Relaxed surfaces of Li2MnV3O8 (R3)

Miller indices refer to the conventional cell with roughly a = 6.0 Å, c = 14.8 Å. A slab's termination, or an adsorbate's site, needn't be the most stable one. Unless it was free, the lattice is the bulk crystal's, which may come from another functional.

A (0001) slab (8 Li, 4 Mn, 32 O and 12 V atoms, net moment 0.3 μB), relaxed in r2SCAN with the first 28 atoms held:
56
Lattice="5.7951 0 0 -2.8976 5.0187 0 0 0 33.5059" pbc="T T F"
Mn 2.898 1.673 12.153
O 0 3.346 12.852
O 1.365 0.724 12.971
O 4.485 0.82 12.971
O 2.842 3.475 12.971
V 0.081 1.742 13.997
V -1.43 4.078 13.997
V 1.349 4.218 13.997
O 0 0 15.025
O 1.295 2.507 15.057
O -1.374 2.644 15.057
O 0.079 4.887 15.057
Li 2.898 1.673 15.756
Li 0 3.346 16.479
Mn 0 0 17.027
O 2.898 1.673 17.725
O -0.055 1.802 17.844
O 1.365 4.07 17.844
O -1.31 4.166 17.844
V 2.978 0.069 18.87
V 1.468 2.405 18.87
V 4.246 2.545 18.87
O 4.192 0.834 19.93
O 1.523 0.971 19.93
O 2.977 3.214 19.93
O 0 3.346 19.898
Li 0 0 20.63
Li 2.898 1.673 21.353
Mn 0 3.346 7.531
O 0 0 8.014
O 2.845 0.127 8.118
O 4.263 2.4 8.118
O 1.585 2.492 8.118
V 4.362 0.732 9.113
V 1.351 0.875 9.113
V 2.98 3.412 9.113
O 0.081 1.538 10.186
O 2.898 1.673 10.157
O -1.606 4.18 10.186
O 1.525 4.319 10.186
Li 0 3.346 10.891
Li 0 0 11.585
Mn 0 3.346 21.871
O 0 0 22.648
O 2.834 0.105 22.735
O 4.287 2.402 22.735
O 1.571 2.512 22.735
V 4.335 0.759 23.773
V 1.387 0.885 23.773
V 2.97 3.375 23.773
O 2.898 1.673 24.728
O 0.069 1.521 24.87
O -1.615 4.199 24.87
O 1.546 4.318 24.87
Li 0 3.346 25.051
Li 0 0 25.932

A (0001) slab (8 Li, 4 Mn, 32 O and 12 V atoms, net moment 1.4 μB), relaxed in r2SCAN with the first 28 atoms held:
56
Lattice="5.7951 0 0 -2.8976 5.0187 0 0 0 33.3303" pbc="T T F"
Li 2.898 1.673 12.153
Mn 0 3.346 12.701
O 0 0 13.399
O 2.842 0.129 13.518
O 4.262 2.397 13.518
O 1.588 2.493 13.518
V 4.366 0.732 14.544
V 1.349 0.872 14.544
V 2.978 3.415 14.544
O 0.079 1.541 15.604
O 2.898 1.673 15.572
O -1.603 4.18 15.604
O 1.523 4.317 15.604
Li 0 3.346 16.304
Li 0 0 17.027
Mn 2.898 1.673 17.574
O 0 3.346 18.272
O 1.365 0.724 18.392
O 4.485 0.82 18.392
O 2.842 3.475 18.392
V 0.081 1.742 19.418
V -1.43 4.078 19.418
V 1.349 4.218 19.418
O 0 0 20.445
O 1.295 2.507 20.478
O -1.374 2.644 20.478
O 0.079 4.887 20.478
Li 2.898 1.673 21.177
Li 0 3.346 7.424
O 2.898 1.673 8.513
O -0.052 1.816 8.496
O 1.351 4.066 8.496
O -1.299 4.156 8.496
Mn 0 0 9.13
V 2.881 0.054 9.594
V 1.504 2.497 9.594
V 4.308 2.468 9.594
O 4.294 0.787 10.619
O 1.432 0.907 10.619
O 2.967 3.325 10.619
O 0 3.346 10.663
Li 0 0 11.604
Li 0 3.346 21.909
Mn 0 0 22.44
O 2.898 1.673 23.239
O -0.039 1.797 23.231
O 1.361 4.087 23.231
O -1.322 4.154 23.231
V 3.098 0.026 24.341
V 1.371 2.323 24.341
V 4.224 2.67 24.341
O 1.525 0.913 25.312
O 4.242 0.864 25.312
O 2.926 3.241 25.312
O 0 3.346 25.253
Li 0 0 25.931

A (01-12) slab (12 Li, 6 Mn, 48 O and 18 V atoms), relaxed in r2SCAN with the first 28 atoms held:
84
Lattice="5.7951 0 0 0 11.8226 0 0 0 26.0074" pbc="T T F"
O 2.898 5.686 11.417
O 2.898 11.598 11.417
O 2.842 3.119 11.528
V 1.349 4.386 11.496
O 0.079 5.638 11.545
O 2.842 9.031 11.528
V 1.349 10.297 11.496
O 0.079 11.55 11.545
O 0 2.948 11.567
V 4.366 4.307 11.611
O 0 8.86 11.567
V 4.366 10.218 11.611
Mn 2.898 1.425 12.551
Mn 2.898 7.337 12.551
O 4.421 4.369 13.394
O 4.421 10.28 13.394
V 0.081 2.984 13.537
O 1.295 4.291 13.507
V 0.081 8.896 13.537
O 1.295 10.203 13.507
Li 0 0.027 13.62
Li 0 5.939 13.62
O 4.485 1.617 13.717
O 4.485 7.528 13.717
O 1.365 1.563 13.795
O 1.365 7.474 13.795
Li 2.898 4.396 14.59
Li 2.898 10.307 14.59
O 2.984 2.324 7.096
O 2.984 8.236 7.096
O 5.76 0.07 7.24
O 5.759 5.981 7.24
O 5.785 2.493 7.343
O 5.785 8.404 7.343
O 2.953 5.793 7.458
O 2.953 11.704 7.457
V 1.476 1.224 7.598
V 4.35 1.325 7.596
V 1.476 7.135 7.598
V 4.349 7.236 7.596
Mn 0.004 4.253 8.247
Mn 0.005 10.164 8.247
O 1.558 1.285 9.326
O 1.558 7.196 9.325
O 4.219 1.326 9.364
V 2.951 5.71 9.354
O 4.219 7.238 9.364
V 2.951 11.621 9.354
O 1.569 4.433 9.541
O 1.569 10.344 9.54
Li 2.897 2.873 9.567
O 4.294 4.428 9.601
Li 2.897 8.784 9.567
O 4.294 10.339 9.6
Li 5.794 1.336 10.517
Li 5.794 7.247 10.517
O 0.011 2.881 15.548
O 0.012 8.792 15.548
O 2.905 0.091 15.679
V 4.274 1.566 15.689
O 2.961 2.848 15.685
O 2.904 6.002 15.679
V 4.274 7.477 15.688
O 2.962 8.759 15.686
O 5.776 0.308 15.751
V 1.518 1.534 15.769
O 5.776 6.22 15.751
V 1.517 7.445 15.77
Mn 0.014 4.447 16.744
Mn 0.013 10.359 16.743
V 2.931 5.894 17.507
V 2.931 11.805 17.507
O 1.594 1.568 17.595
O 1.592 7.481 17.594
O 4.147 1.435 17.653
Li 2.948 3.063 17.747
O 4.146 7.344 17.655
Li 2.947 8.976 17.748
O 4.187 4.718 17.868
O 1.537 4.905 17.939
O 4.188 10.63 17.868
O 1.539 10.813 17.937
Li 0.028 0.763 18.197
Li 0.028 6.674 18.198

A (01-15) slab (20 Li, 10 Mn, 80 O and 30 V atoms, net moment 3.3 μB), relaxed in r2SCAN with the first 84 atoms held:
140
Lattice="5.7951 0 0 0 19.3613 0 0 0 30.5442" pbc="T T F"
V 2.978 1.718 11.603
V 0.081 11.398 11.603
O 4.192 2.912 12.134
O 1.523 3.031 12.065
O 1.295 12.593 12.134
O 4.421 12.711 12.065
O 2.898 7.871 12.333
O 0 17.552 12.333
O 5.74 8.043 12.371
O 2.842 17.723 12.371
Mn 0 6.074 12.572
Mn 2.898 15.755 12.572
Li 2.898 4.353 12.941
V 4.246 9.201 12.883
Li 0 14.034 12.941
V 1.349 18.882 12.883
V 1.468 9.08 12.954
V 4.366 18.761 12.954
Li 0 2.544 13.158
Li 2.898 12.225 13.158
O 2.898 0.73 13.368
O 0 10.411 13.368
O 0.079 0.632 13.463
O 2.977 10.313 13.463
O 1.588 5.749 13.708
O 4.485 15.429 13.708
O 4.262 5.666 13.756
O 1.365 15.347 13.756
V 2.978 7.062 14.13
V 0.081 16.743 14.13
O 1.523 8.375 14.592
O 4.421 18.056 14.592
O 4.192 8.256 14.661
O 1.295 17.937 14.661
O 0 3.535 14.859
O 2.842 3.706 14.898
O 2.898 13.215 14.859
O 5.74 13.387 14.898
Mn 2.898 1.738 15.098
Mn 0 11.418 15.098
V 1.349 4.865 15.41
V 4.246 14.545 15.41
Li 0 0.017 15.467
V 4.366 4.744 15.48
Li 2.898 9.697 15.467
V 1.468 14.425 15.48
Li 0 7.888 15.685
Li 2.898 17.569 15.685
O 2.898 6.074 15.895
O 0 15.755 15.895
O 0.079 5.977 15.989
O 2.977 15.657 15.989
O 4.485 1.412 16.234
O 1.588 11.093 16.234
O 1.365 1.33 16.282
O 4.262 11.01 16.282
V 0.081 2.725 16.656
V 2.978 12.406 16.656
O 4.421 4.039 17.118
O 1.523 13.719 17.118
O 1.295 3.92 17.187
O 4.192 13.601 17.187
O 0 8.879 17.386
O 2.842 9.05 17.424
O 2.898 18.56 17.386
O 5.74 18.731 17.424
Mn 2.898 7.082 17.624
Mn 0 16.763 17.624
V 4.246 0.528 17.936
V 1.349 10.209 17.936
V 1.468 0.407 18.007
Li 0 5.361 17.994
V 4.366 10.088 18.007
Li 2.898 15.042 17.994
Li 2.898 3.552 18.211
Li 0 13.232 18.211
O 0 1.738 18.421
O 2.898 11.418 18.421
O 2.977 1.64 18.516
O 0.079 11.321 18.516
O 1.365 6.674 18.809
O 4.485 6.757 18.76
O 1.588 16.437 18.76
O 4.262 16.355 18.809
O 5.731 17.079 7.026
O 2.829 16.668 7.362
Mn 5.765 15.265 7.722
O 2.884 19.072 7.828
Li 2.861 13.221 8.039
V 1.397 17.942 7.979
V 4.295 17.971 7.978
O 5.754 19.164 8.311
O 1.486 14.381 8.543
O 4.218 14.401 8.496
V 2.891 15.747 8.975
O 1.491 17.132 9.519
O 4.241 17.128 9.541
O 5.752 2.876 9.628
O 2.846 12.496 9.724
O 2.886 2.507 9.89
O 5.719 12.228 9.858
Mn 0.004 0.868 9.959
V 1.282 13.554 10.328
O 2.952 4.919 10.427
V 4.397 13.594 10.401
V 1.439 3.756 10.503
V 4.344 3.796 10.479
Mn 2.927 10.759 10.458
Li 2.896 18.389 10.52
Li 0.019 8.713 10.621
Li 5.766 16.674 10.655
O 2.833 14.871 10.78
O 0.004 5.011 10.879
O 5.757 14.774 10.872
O 1.346 9.928 11.149
O 4.528 9.979 11.122
O 1.562 0.42 11.181
O 4.289 0.358 11.222
V 2.962 17.562 18.936
V 0.26 8.06 19.186
O 4.513 9.261 19.547
O 1.428 9.243 19.679
O 4.138 18.825 19.672
O 1.533 18.99 19.654
Li 5.772 18.044 20.017
Mn 0.095 2.654 20.212
O 2.821 4.575 20.226
O 5.636 4.696 20.264
Li 2.971 0.744 20.382
V 4.323 6.048 20.429
Li 3.02 8.802 20.617
O 5.765 7.229 20.875
O 4.103 2.144 21.01
V 1.363 5.864 20.965
O 2.977 6.937 21.134
V 3.033 3.353 21.561
O 1.444 2.646 21.76
O 1.209 5.367 22.497
Li 0.027 3.909 22.803
O 3.849 4.052 22.813
